Relaxed structures from a DFT study of Al on In's site next to C on O's site in In2O3 (Ia-3)

They can include metastable forms and reference structures, such as a clean host or a free molecule. Learned potentials proposed many of the starting structures, and made any amorphous part.

A periodic cell (AlCIn63O95, charge +2), relaxed in r2SCAN:
160
Lattice="-10.1569 0 10.1569 -10.1569 0 -10.1569 0 -10.1569 -10.1569" pbc="T T T"
In -10.49 -10.106 -17.778
O -8.964 -9.032 -16.822
O -11.725 -8.939 -16.413
In -10.136 -7.598 -15.566
In -7.615 -9.805 -15.233
O -13.668 -8.952 -14.151
O -9.03 -8.589 -14.047
O -11.284 -6.672 -14.039
O -6.261 -9.042 -13.646
In -4.726 -10.122 -12.695
In -12.692 -7.645 -12.692
In -7.619 -7.621 -12.702
In -10.464 -5.14 -12.721
O -11.344 -9.074 -11.725
O -8.943 -6.218 -11.721
O -14.116 -8.604 -11.363
O -6.172 -6.659 -11.374
O -11.263 -3.59 -11.395
O -8.563 -8.974 -11.278
O -11.714 -6.312 -11.273
O -3.794 -8.578 -11.244
In -10.152 -7.65 -10.491
In -12.697 -9.834 -10.157
In -7.622 -5.429 -10.171
In -12.69 -4.786 -10.159
Al -2.785 -9.076 -9.87
In -10.058 -2.697 -9.906
In -15.242 -7.646 -9.826
In -5.171 -7.518 -9.768
O -11.91 -1.434 -9.394
O -16.846 -8.966 -9.053
O -1.256 -8.597 -9.101
O -6.625 -8.956 -9.034
O -11.281 -8.604 -8.953
O -9.037 -6.661 -8.962
O -13.679 -6.3 -9.039
O -3.506 -6.264 -9.037
O -8.551 -3.909 -9.021
O -14.111 -3.556 -8.936
O -14.057 -9.066 -8.594
O -16.443 -6.211 -8.592
O -6.304 -6.149 -8.56
O -11.332 -3.96 -8.602
O -9.113 -1.148 -8.65
O -3.902 -8.906 -8.514
In -17.764 -7.612 -7.605
In -12.704 -7.642 -7.622
In -7.629 -7.617 -7.6
In -14.913 -5.128 -7.597
In -9.808 -5.103 -7.609
In -4.761 -5.013 -7.602
In -7.646 -2.525 -7.602
In -2.569 -7.493 -7.495
In -12.704 -2.671 -7.543
O -11.364 -6.199 -6.659
O -16.434 -3.967 -6.654
O -14.016 -1.135 -6.716
O -8.957 -9.046 -6.644
O -1.192 -6.155 -6.61
O -6.294 -3.929 -6.626
O -11.283 -1.548 -6.397
O -16.357 -8.59 -6.268
O -6.184 -8.585 -6.276
O -14.114 -6.671 -6.268
O -9.064 -3.5 -6.289
O -11.734 -8.956 -6.174
O -4.015 -6.582 -6.243
O -18.742 -6.273 -6.19
O -8.588 -6.273 -6.187
O -13.698 -3.916 -6.158
O -3.517 -3.848 -6.163
O -6.668 -1.187 -6.197
In -10.155 -7.621 -5.432
In -15.248 -2.538 -5.425
In -5.087 -2.513 -5.394
In -7.611 -9.808 -5.081
In -12.678 -5.428 -5.085
In -2.567 -5.41 -5.05
In -17.763 -4.741 -5.078
In -7.62 -4.726 -5.078
In -12.713 -0.332 -5.116
In -10.153 -2.518 -4.762
In -15.248 -7.607 -4.739
In -5.097 -7.613 -4.713
O -16.795 -6.278 -3.957
O -6.661 -6.271 -3.96
O -11.718 -3.861 -3.989
O -1.515 -3.908 -4.009
O -8.57 -1.19 -3.961
O -13.657 -8.959 -3.898
O -9.051 -8.588 -3.876
O -11.234 -6.616 -3.882
O -16.337 -3.513 -3.884
O -6.176 -3.5 -3.865
O -14.117 -1.557 -3.912
O -3.945 -1.565 -3.776
O -11.346 -1.103 -3.578
O -6.292 -9.038 -3.494
O -14.029 -6.192 -3.513
O -3.877 -6.194 -3.482
O -19.1 -3.976 -3.51
O -8.944 -3.936 -3.526
In -12.675 -7.553 -2.599
In -10.472 -5.036 -2.554
In -2.522 -2.689 -2.622
In -17.747 -2.549 -2.556
In -12.696 -2.532 -2.562
In -7.594 -2.527 -2.554
In -7.637 -7.611 -2.545
In -15.567 -5.065 -2.543
In -5.439 -5.103 -2.54
In -14.893 -0.003 -2.547
In -9.807 -0.009 -2.545
O -8.949 -6.164 -1.564
O -14.027 -3.962 -1.568
O -3.906 -3.961 -1.551
O -16.443 -1.103 -1.566
O -6.118 -1.144 -1.506
O -6.216 -6.669 -1.192
O -11.264 -3.512 -1.206
O -19.183 -1.599 -1.226
O -8.986 -1.575 -1.201
O -8.745 -8.975 -1.109
O -11.724 -6.327 -1.105
O -16.799 -3.889 -1.116
O -6.685 -3.908 -1.128
O -13.665 -1.209 -1.132
O -3.235 -1.399 -0.914
In -10.118 -7.529 -0.321
In -5.171 -2.685 -0.268
In -15.245 -2.529 -0.34
In -7.621 -5.43 0.02
In -12.697 -4.708 0.006
C -2.542 -0.795 -0.018
In -17.807 -0.348 -0.007
In -7.602 -0.343 0.009
In -10.147 -2.535 0.341
O -8.582 -3.881 1.121
O -11.725 -1.208 1.131
O -9.068 -6.65 1.238
O -14.128 -3.482 1.211
O -16.412 -1.57 1.2
O -6.19 -1.575 1.215
O -11.359 -3.957 1.575
O -8.953 -1.111 1.568
In -15.591 -0.007 2.538
In -10.5 -0.004 2.545
In -9.812 -5.048 2.556
In -12.694 -2.526 2.563
In -7.626 -2.535 2.552
In -5.434 -0.002 2.557
O -14.05 -1.098 3.568
O -9.03 -3.504 3.884
O -11.272 -1.558 3.92
O -6.641 -1.196 3.971
In -12.682 -0.336 5.105
In -10.127 -2.544 5.417
O -8.587 -1.201 6.184
O -11.387 -1.109 6.735
In -9.794 -0.03 7.575
